Relaxed structures from a DFT study of HCOO adsorbed on Ru(10-15)

They can include metastable forms and reference structures, such as a clean host or a free molecule. Learned potentials proposed many of the starting structures, and made any amorphous part.

A slab (CHO2Ru80), relaxed in rev-vdW-DF2 with the first 40 atoms held:
84
Lattice="12.5651 0 0 -1.1695 10.7792 0 0 0 25" pbc="T T F"
Ru 6.883 0.747 6
Ru 6.591 3.442 6
Ru 6.299 6.136 6
Ru 6.006 8.831 6
Ru 0.308 0.034 6.134
Ru 0.016 2.728 6.134
Ru -0.276 5.423 6.134
Ru -0.569 8.118 6.134
Ru 4.544 1.856 6.803
Ru 4.252 4.551 6.803
Ru 3.96 7.246 6.803
Ru 3.667 9.941 6.803
Ru 10.535 1.143 6.937
Ru 10.242 3.838 6.937
Ru 9.95 6.533 6.937
Ru 9.657 9.227 6.937
Ru 2.498 0.271 7.607
Ru 2.205 2.966 7.607
Ru 1.913 5.661 7.607
Ru 1.621 8.355 7.607
Ru 8.196 2.252 7.741
Ru 7.903 4.947 7.741
Ru 7.611 7.642 7.741
Ru 7.318 10.337 7.741
Ru 0.159 1.381 8.411
Ru -0.134 4.075 8.411
Ru -0.426 6.77 8.411
Ru -0.718 9.465 8.411
Ru 6.149 0.667 8.544
Ru 5.857 3.362 8.544
Ru 5.564 6.057 8.544
Ru 5.272 8.752 8.544
Ru 10.385 2.49 9.214
Ru 10.092 5.185 9.214
Ru 9.8 7.88 9.214
Ru 9.508 10.574 9.214
Ru 3.81 1.777 9.348
Ru 3.518 4.471 9.348
Ru 3.225 7.166 9.348
Ru 2.933 9.861 9.348
Ru 8.349 0.906 10.01
Ru 8.056 3.602 10.008
Ru 7.764 6.296 10.008
Ru 7.471 8.989 10.008
Ru 1.767 0.191 10.114
Ru 1.474 2.885 10.114
Ru 1.184 5.578 10.114
Ru 0.891 8.279 10.114
Ru 6.001 2.015 10.795
Ru 5.711 4.709 10.793
Ru 5.418 7.406 10.794
Ru 5.126 10.1 10.794
Ru 11.685 3.995 10.937
Ru 11.382 6.688 10.938
Ru 11.1 9.383 10.937
Ru 11.982 1.3 10.955
Ru 3.927 0.425 11.647
Ru 3.635 3.121 11.647
Ru 3.343 5.817 11.645
Ru 3.051 8.51 11.646
Ru 9.637 2.407 11.721
Ru 9.337 5.101 11.736
Ru 9.044 7.8 11.737
Ru 8.759 10.495 11.721
Ru 1.585 1.534 12.324
Ru 1.291 4.229 12.323
Ru 0.998 6.923 12.318
Ru 0.706 9.618 12.323
Ru 7.549 0.82 12.47
Ru 7.259 3.516 12.468
Ru 6.967 6.21 12.468
Ru 6.675 8.905 12.468
Ru 11.909 2.653 13.121
Ru 11.598 5.371 13.085
Ru 11.31 8.021 13.084
Ru 11.031 10.743 13.12
Ru 5.325 1.942 13.229
Ru 5.031 4.636 13.229
Ru 4.739 7.331 13.23
Ru 4.448 10.026 13.23
O 11.733 0.134 15.123
O 11.492 2.387 15.125
C 11.479 1.246 15.68
H 11.223 1.218 16.753

A slab (CHO2Ru80), relaxed in rev-vdW-DF2 with the first 40 atoms held:
84
Lattice="12.5651 0 0 -1.1695 10.7792 0 0 0 25" pbc="T T F"
Ru 6.883 0.747 6
Ru 6.591 3.442 6
Ru 6.299 6.136 6
Ru 6.006 8.831 6
Ru 0.308 0.034 6.134
Ru 0.016 2.728 6.134
Ru -0.276 5.423 6.134
Ru -0.569 8.118 6.134
Ru 4.544 1.856 6.803
Ru 4.252 4.551 6.803
Ru 3.96 7.246 6.803
Ru 3.667 9.941 6.803
Ru 10.535 1.143 6.937
Ru 10.242 3.838 6.937
Ru 9.95 6.533 6.937
Ru 9.657 9.227 6.937
Ru 2.498 0.271 7.607
Ru 2.205 2.966 7.607
Ru 1.913 5.661 7.607
Ru 1.621 8.355 7.607
Ru 8.196 2.252 7.741
Ru 7.903 4.947 7.741
Ru 7.611 7.642 7.741
Ru 7.318 10.337 7.741
Ru 0.159 1.381 8.411
Ru -0.134 4.075 8.411
Ru -0.426 6.77 8.411
Ru -0.718 9.465 8.411
Ru 6.149 0.667 8.544
Ru 5.857 3.362 8.544
Ru 5.564 6.057 8.544
Ru 5.272 8.752 8.544
Ru 10.385 2.49 9.214
Ru 10.092 5.185 9.214
Ru 9.8 7.88 9.214
Ru 9.508 10.574 9.214
Ru 3.81 1.777 9.348
Ru 3.518 4.471 9.348
Ru 3.225 7.166 9.348
Ru 2.933 9.861 9.348
Ru 8.341 0.905 10.018
Ru 8.052 3.601 10.012
Ru 7.766 6.296 10.007
Ru 7.468 8.989 10.012
Ru 1.773 0.192 10.115
Ru 1.476 2.887 10.114
Ru 1.184 5.581 10.114
Ru 0.892 8.275 10.115
Ru 6.003 2.018 10.78
Ru 5.708 4.708 10.79
Ru 5.416 7.407 10.79
Ru 5.126 10.098 10.78
Ru 11.964 1.298 10.937
Ru 11.675 3.994 10.935
Ru 11.383 6.689 10.935
Ru 11.091 9.383 10.936
Ru 3.941 0.428 11.648
Ru 3.64 3.116 11.643
Ru 3.054 8.517 11.644
Ru 9.619 2.405 11.746
Ru 9.332 5.1 11.745
Ru 3.338 5.816 11.652
Ru 9.039 7.8 11.746
Ru 8.742 10.493 11.745
Ru 1.577 1.531 12.323
Ru 1.283 4.228 12.325
Ru 0.993 6.922 12.325
Ru 0.702 9.62 12.323
Ru 7.54 0.819 12.466
Ru 7.249 3.514 12.469
Ru 6.969 6.211 12.464
Ru 6.664 8.904 12.469
Ru 11.887 2.653 13.08
Ru 11.59 5.348 13.079
Ru 11.303 8.043 13.079
Ru 11.012 10.738 13.082
Ru 5.029 4.662 13.222
Ru 4.742 7.305 13.222
Ru 5.277 1.958 13.277
Ru 4.405 10 13.277
O 5.307 1.717 15.335
O 4.383 10.241 15.336
C 5.432 0.59 15.903
H 5.433 0.591 17.008
